Relaxed structures: R-3c GaF3(0001) on R-3c AlF3(0001)

2 cells of GaF3(0001) on 2 of AlF3(0001), with [11-20] along [11-20]; the film is strained by −0.7% and −0.7% in the plane and +0.9% along its normal. The learned potential PET-MAD placed the film on the substrate, for up to three pairs of terminations. DFT then relaxed up to 6 Å on each side of the interface, with the rest of the substrate held and the rest of the film rigid, and the same atoms of each slab alone.

The interface (18 Al, 108 F and 18 Ga atoms), relaxed in r2SCAN+rVV10:
144
Lattice="-2.3976 4.1527 0 -7.1927 -4.1527 0 0 0 53.76" pbc="T T F"
F -7.158 1.402 7.122
F -2.073 2.295 7.331
F -3.46 0.077 7.719
Al -2.571 1.254 8.507
Al -4.777 -2.737 8.732
F -6.3 -2.504 9.535
F -6.731 -0.065 9.523
F -1.841 0.026 9.648
F -3.912 1.683 9.618
F -3.857 -1.637 9.681
F -1.513 2.45 9.707
Al -7.271 -1.414 10.661
Al -2.357 -1.341 10.686
F -7.67 -2.777 11.739
F -5.776 -1.108 11.672
F -3.347 -0.256 11.725
F -8.133 -0.234 11.707
F -5.297 1.395 11.702
F -3.332 3.034 11.739
Al -4.805 0.003 12.749
Al -9.582 -0.001 12.773
F -6.236 -3.041 13.804
F -4.311 -1.384 13.804
F -6.236 0.273 13.804
F -1.441 0.272 13.804
F -3.839 1.112 13.804
F -1.913 2.768 13.804
Al -4.795 -2.768 14.844
Al -2.398 1.384 14.844
F -5.752 -1.657 15.884
F -7.677 0 15.884
F -2.882 0 15.884
F -5.752 1.657 15.884
F -0.957 1.657 15.884
F -3.354 2.496 15.884
Al -7.193 -1.384 16.924
Al -2.398 -1.384 16.924
F -6.708 -2.768 17.964
F -8.634 -1.112 17.964
F -3.839 -1.112 17.964
F -6.236 -0.272 17.964
F -1.441 -0.272 17.964
F -4.311 1.384 17.964
Al -4.795 0 19.003
Al 0 0 19.003
F -5.28 -1.384 20.043
F -8.149 0.272 20.043
F -3.354 0.272 20.043
F -5.752 1.112 20.043
F -0.956 1.112 20.043
F -2.882 2.768 20.043
Al -4.796 -2.768 21.087
Al -2.397 1.384 21.087
F -6.241 -2.502 22.128
F -8.637 -1.648 22.125
F -3.841 -1.65 22.125
F -6.705 -0.002 22.127
F -1.904 -0.002 22.127
F -3.842 1.657 22.124
Al -7.194 -1.385 23.17
Al -2.399 -1.383 23.17
F -7.702 -2.772 24.202
F -5.739 -1.129 24.205
F -8.142 -0.251 24.203
F -3.345 -0.248 24.203
F -5.303 1.381 24.204
F -3.341 3.026 24.203
Al -4.794 0.001 25.244
Al -0.001 0.002 25.245
F -6.308 -2.981 26.296
F -4.227 -1.354 26.292
F -6.251 0.184 26.294
F -1.458 0.18 26.294
F -3.91 1.173 26.294
F -1.826 2.803 26.294
Ga -4.796 -2.768 27.396
Ga -2.398 1.385 27.395
F -5.675 -1.512 28.496
F -7.846 -0.002 28.495
F -3.048 -0.003 28.494
F -5.665 1.517 28.494
F -0.873 1.512 28.499
F -3.275 2.642 28.497
Ga -7.196 -1.383 29.604
Ga -2.399 -1.382 29.604
F -6.538 -2.766 30.706
F -8.723 -1.26 30.703
F -3.928 -1.26 30.703
F -6.323 -0.125 30.704
F -1.527 -0.118 30.699
F -4.141 1.386 30.705
Ga -4.797 0.001 31.801
Ga -0.002 0.001 31.801
F -5.445 -1.378 32.911
F -8.067 0.122 32.906
F -3.272 0.122 32.906
F -5.679 1.256 32.903
F -0.884 1.256 32.903
F -3.047 2.775 32.911
Ga -4.8 -2.77 34.015
Ga -2.402 1.383 34.015
F -6.315 -2.643 35.127
F -3.926 -1.511 35.123
F -6.549 -0.009 35.12
F -1.754 -0.009 35.12
F -3.918 1.51 35.127
F -1.528 2.642 35.123
Ga -7.196 -1.386 36.233
Ga -2.4 -1.386 36.233
F -7.842 -2.762 37.346
F -5.669 -1.262 37.341
F -8.077 -0.128 37.338
F -3.282 -0.128 37.338
F -5.444 1.391 37.346
F -3.272 2.891 37.341
Ga -4.8 -0.002 38.45
Ga -0.004 -0.002 38.45
F -6.324 -2.895 39.558
F -4.151 -1.393 39.555
F -6.315 0.125 39.562
F -1.52 0.125 39.562
F -3.926 1.258 39.558
F -1.754 2.759 39.555
Ga -4.791 -2.761 40.672
Ga -2.408 1.369 40.651
F -7.88 0.001 41.743
F -0.877 1.474 41.746
F -5.697 -1.517 41.772
F -3.083 0.011 41.787
F -5.66 1.554 41.81
F -3.256 2.626 41.761
Ga -7.271 -1.401 42.842
Ga -2.339 -1.335 42.898
F -6.354 -0.048 43.842
F -8.778 -1.259 43.945
F -1.436 -0.131 43.93
F -6.528 -2.629 44.029
F -3.889 -1.285 44.033
F -4.166 1.43 44.144
Ga -4.91 -0.045 44.93
Ga -9.366 0.084 45.193
F -7.801 0.066 45.996
F -1.012 0.385 46.369
F -4.851 -0.364 46.595

The strained slab of R-3c GaF3(0001) alone (54 F and 18 Ga atoms), relaxed in r2SCAN+rVV10:
72
Lattice="-2.3976 4.1527 0 -7.1927 -4.1527 0 0 0 34.56" pbc="T T F"
F -2.446 1.778 6.915
F -6.89 1.158 6.971
F -7.151 -2.973 7.84
Ga -5.324 -2.849 8.459
Ga -1.887 1.324 8.464
F -2.767 -0.165 9.172
F -5.793 -1.422 9.532
F -8.026 -0.168 9.549
F -5.938 1.517 9.489
F -3.219 2.397 9.453
F -0.906 1.413 10.002
Ga -4.801 2.642 10.48
Ga -7.184 -1.339 10.813
F -3.913 -1.21 11.661
F -1.518 -0.27 11.709
F -4.162 1.334 11.684
F -6.33 -0.048 11.794
F -6.461 -2.738 11.852
F -8.705 -1.259 11.874
Ga -4.762 -0.006 12.857
Ga -0.043 0.007 12.866
F -5.445 -1.378 13.974
F -8.067 0.122 13.97
F -3.272 0.122 13.97
F -5.679 1.256 13.967
F -0.884 1.256 13.967
F -3.047 2.775 13.974
Ga -4.8 -2.77 15.078
Ga -2.402 1.383 15.078
F -6.315 -2.643 16.191
F -3.926 -1.511 16.187
F -6.549 -0.009 16.183
F -1.754 -0.009 16.183
F -3.918 1.51 16.191
F -1.528 2.642 16.187
Ga -7.196 -1.386 17.297
Ga -2.4 -1.386 17.297
F -7.842 -2.762 18.41
F -5.669 -1.262 18.405
F -8.077 -0.128 18.402
F -3.282 -0.128 18.402
F -5.444 1.391 18.41
F -3.272 2.891 18.405
Ga -4.8 -0.002 19.514
Ga -0.004 -0.002 19.514
F -6.324 -2.895 20.622
F -4.151 -1.393 20.619
F -6.315 0.125 20.626
F -1.52 0.125 20.626
F -3.926 1.258 20.622
F -1.754 2.759 20.619
Ga -4.791 -2.761 21.736
Ga -2.408 1.369 21.715
F -5.697 -1.517 22.836
F -7.88 0.001 22.807
F -0.877 1.474 22.809
F -3.256 2.626 22.825
F -3.083 0.011 22.851
F -5.66 1.554 22.874
Ga -7.271 -1.401 23.905
Ga -2.339 -1.335 23.961
F -6.354 -0.048 24.905
F -8.778 -1.259 25.009
F -1.436 -0.131 24.994
F -6.528 -2.629 25.093
F -3.889 -1.285 25.096
F -4.166 1.43 25.208
Ga -4.91 -0.045 25.993
Ga -9.366 0.084 26.256
F -7.801 0.066 27.059
F -1.012 0.385 27.432
F -4.851 -0.364 27.659

The strained slab of R-3c GaF3(0001) alone (54 F and 18 Ga atoms), relaxed in r2SCAN+rVV10:
72
Lattice="-2.3976 4.1527 0 -7.1927 -4.1527 0 0 0 35.84" pbc="T T F"
F -6.036 1.08 6.623
Ga -5.913 1.216 8.32
F -8.99 -1.021 8.819
F -3.997 1.177 8.816
F -3.299 -1.243 9.009
F -5.273 -2.909 9.092
F -5.769 -0.346 9.316
Ga -4.067 -0.055 10.211
Ga -8.655 0.014 10.157
F -7.03 -2.726 11.116
F -2.48 -0.103 11.222
F -4.704 1.361 11.307
F -2.49 2.962 11.297
F -4.789 -1.329 11.413
F -7.257 -0.134 11.371
Ga -6.384 -1.441 12.401
Ga -4.008 2.771 12.358
F -5.559 -2.712 13.502
F -7.923 -1.562 13.467
F -3.123 -1.531 13.493
F -5.751 -0.045 13.513
F -0.964 -0.007 13.473
F -3.135 1.507 13.476
Ga -6.41 1.359 14.585
Ga -1.615 1.359 14.585
F -7.292 -2.922 15.698
F -4.661 -1.402 15.691
F -7.28 0.099 15.694
F -2.485 0.099 15.694
F -4.895 1.231 15.698
F -2.263 2.751 15.691
Ga -8.807 -0.024 16.803
Ga -4.012 -0.024 16.803
F -5.761 -2.8 17.915
F -7.926 -1.281 17.907
F -3.13 -1.281 17.907
F -5.539 -0.151 17.911
F -0.744 -0.151 17.911
F -3.364 1.352 17.915
Ga -6.41 -1.41 19.021
Ga -4.013 2.743 19.021
F -7.28 -2.669 20.129
F -4.895 -1.538 20.134
F -7.059 -0.018 20.126
F -2.263 -0.018 20.126
F -4.883 1.483 20.129
F -2.497 2.615 20.134
Ga -6.409 1.36 21.238
Ga -1.614 1.36 21.238
F -8.138 -1.421 22.346
F -3.326 -1.394 22.321
F -5.537 0.107 22.335
F -3.141 1.225 22.34
F -5.541 -2.949 22.35
F -0.749 0.115 22.364
Ga -4.014 -0.026 23.424
Ga -8.809 -0.056 23.468
F -4.867 -1.394 24.404
F -4.647 1.384 24.536
F -2.527 2.828 24.494
F -7.095 -2.839 24.612
F -7.253 -0.186 24.551
F -2.568 -0.089 24.666
Ga -6.32 -1.454 25.619
Ga -4.082 2.767 25.66
F -5.186 -0.141 26.526
F -5.57 -2.746 26.722
F -5.521 2.301 26.814
F -3.138 3.404 26.961
F -7.35 -0.948 27.086
Ga -6.455 0.761 27.539
F -6.362 0.92 29.244
